Relaxed surfaces of ScPdBe2 (Fm-3m)

Miller indices refer to the conventional cell with roughly a = 5.8 Å. A slab's termination, or an adsorbate's site, needn't be the most stable one. Unless it was free, the lattice is the bulk crystal's, which may come from another functional.

A (110) slab (14 Be, 7 Pd and 7 Sc atoms), relaxed in r2SCAN:
28
Lattice="4.1635 0 0 0 5.888 0 0 0 27.3904" pbc="T T F"
Sc 0 0 6.762
Be 2.082 1.389 7.606
Pd 0 2.944 7.556
Be 2.082 4.499 7.606
Be 0 1.224 9.099
Be 0 4.664 9.099
Pd 2.082 0 9.54
Sc 2.082 2.944 9.674
Sc 0 0 11.436
Be 2.082 1.406 11.716
Pd 0 2.944 11.672
Be 2.082 4.482 11.716
Pd 2.082 0 13.695
Be 0 1.334 13.695
Sc 2.082 2.944 13.695
Be 0 4.554 13.695
Be 2.082 1.406 15.674
Pd 0 2.944 15.718
Be 2.082 4.482 15.674
Sc 0 0 15.955
Sc 2.082 2.944 17.717
Pd 2.082 0 17.851
Be 0 1.224 18.291
Be 0 4.664 18.291
Be 2.082 1.389 19.785
Pd 0 2.944 19.834
Be 2.082 4.499 19.785
Sc 0 0 20.629

A (111) slab (10 Be, 5 Pd and 5 Sc atoms), relaxed in r2SCAN with the first 10 atoms held:
20
Lattice="4.1635 0 0 -2.0817 3.6057 0 0 0 31.0474" pbc="T T F"
Pd 2.082 1.202 11.699
Be 0 0 12.549
Sc 0 2.404 13.399
Be 2.082 1.202 14.249
Pd 0 0 15.099
Be 0 2.404 15.949
Sc 2.082 1.202 16.799
Be 0 0 17.648
Pd 0 2.404 18.498
Be 2.082 1.202 19.348
Be 0 0 7.53
Be 2.082 1.202 8.316
Pd 0 2.404 8.291
Sc 0 0 9.945
Be 0 2.404 10.942
Sc 0 0 20.149
Be 0 2.404 21.136
Pd 2.082 1.202 21.947
Be 0 0 22.633
Sc 0 2.404 23.676

A (331) slab (32 Be, 16 Pd and 16 Sc atoms), relaxed in r2SCAN with the first 22 atoms held:
64
Lattice="8.3269 0 0 2.0817 9.0741 0 0 0 25.7065" pbc="T T F"
Be 2.082 5.253 11.165
Be 6.245 5.253 11.165
Pd 4.163 3.821 11.502
Pd 8.327 3.821 11.502
Be 2.082 2.388 11.84
Be 6.245 2.388 11.84
Sc 4.163 0.955 12.178
Sc 8.327 0.955 12.178
Be 4.163 8.596 12.516
Be 8.327 8.596 12.516
Pd 2.082 7.164 12.853
Pd 6.245 7.164 12.853
Be 4.163 5.731 13.191
Be 8.327 5.731 13.191
Sc 2.082 4.298 13.529
Sc 6.245 4.298 13.529
Be 4.163 2.865 13.866
Be 8.327 2.865 13.866
Pd 2.082 1.433 14.204
Pd 6.245 1.433 14.204
Be 0 0 14.542
Be 4.163 0 14.542
Sc 6.3 7.934 6.908
Sc 8.368 0.436 7.818
Pd 4.178 2.947 7.779
Be 3.03 0.842 8.141
Be 5.346 0.856 8.157
Be 8.326 5.736 8.311
Be 4.198 7.955 8.518
Be 8.378 7.989 8.495
Pd 6.173 6.236 8.876
Pd 2.11 6.431 8.904
Sc 1.856 3.466 9.244
Be 4.171 4.849 9.206
Sc 6.484 3.421 9.251
Be 6.267 8.598 9.525
Be 4.162 1.957 9.796
Be 8.351 1.845 9.917
Pd 2.055 0.589 10.246
Pd 6.297 0.579 10.243
Be 2.074 8.363 10.167
Sc 8.268 6.725 10.759
Sc 4.238 6.824 10.847
Sc 4.089 7.503 14.859
Sc 8.386 7.602 14.948
Pd 4.19 4.664 15.461
Pd 8.276 4.674 15.463
Be 6.253 5.965 15.54
Be 6.221 3.409 15.789
Be 2.084 3.296 15.91
Be 2.059 5.73 16.181
Be 2.074 0.404 16.501
Sc 4.39 1.788 16.463
Sc 8.088 1.832 16.456
Pd 6.217 7.896 16.802
Pd 2.154 8.091 16.83
Be 8.276 6.338 17.212
Be 4.129 6.372 17.188
Be 8.327 8.592 17.395
Be 9.227 4.397 17.549
Be 3.215 4.411 17.565
Pd 2.067 2.306 17.927
Sc 6.205 4.817 17.888
Sc 2.027 6.394 18.799

A (311) slab (28 Be, 14 Pd and 14 Sc atoms), relaxed in r2SCAN with the first 22 atoms held:
56
Lattice="7.2113 0 0 2.4038 7.9724 0 0 0 27.3272" pbc="T T F"
Be 6.009 2.537 11.444
Be 7.211 6.523 11.444
Pd 3.606 3.261 11.888
Pd 4.808 7.248 11.888
Be 0 0 12.332
Be 1.202 3.986 12.332
Sc 4.808 0.725 12.776
Sc 6.009 4.711 12.776
Be 2.404 1.45 13.22
Be 3.606 5.436 13.22
Pd 7.211 2.174 13.664
Pd 8.413 6.161 13.664
Be 4.808 2.899 14.107
Be 6.009 6.885 14.107
Sc 2.404 3.624 14.551
Sc 3.606 7.61 14.551
Be 6.009 0.362 14.995
Be 7.211 4.349 14.995
Pd 3.606 1.087 15.439
Pd 4.808 5.073 15.439
Be 1.202 1.812 15.883
Be 2.404 5.798 15.883
Sc 2.628 7.97 7.57
Be 6.797 4.332 8.041
Be 5.021 0.841 8.345
Pd 2.394 1.417 8.544
Pd 3.394 5.54 8.522
Be 8.319 5.949 8.526
Be 1.706 3.719 8.644
Be 7.014 2.261 8.792
Sc 5.923 6.759 8.787
Sc 4.488 3.191 9.225
Be 3.723 7.537 9.894
Pd 6.133 0.275 10.183
Pd 7.086 4.367 10.228
Be 3.747 0.844 10.436
Be 4.848 5.341 10.634
Sc 1.319 1.92 10.917
Sc 2.331 5.636 10.92
Sc 5.893 2.428 16.41
Sc 7.284 6.685 16.408
Be 4.767 6.98 16.694
Be 3.465 3.505 16.891
Pd 8.289 4.074 17.144
Pd 2.53 7.954 17.099
Be 5.892 4.784 17.433
Sc 2.724 1.157 18.102
Be 7.409 2.087 18.535
Sc 3.692 5.562 18.54
Be 5.506 0.63 18.683
Pd 4.817 2.932 18.783
Be 8.507 6.372 18.801
Pd 6.221 6.781 18.805
Be 2.191 3.508 18.982
Be 0.414 0.017 19.287
Sc 6.987 4.351 19.757
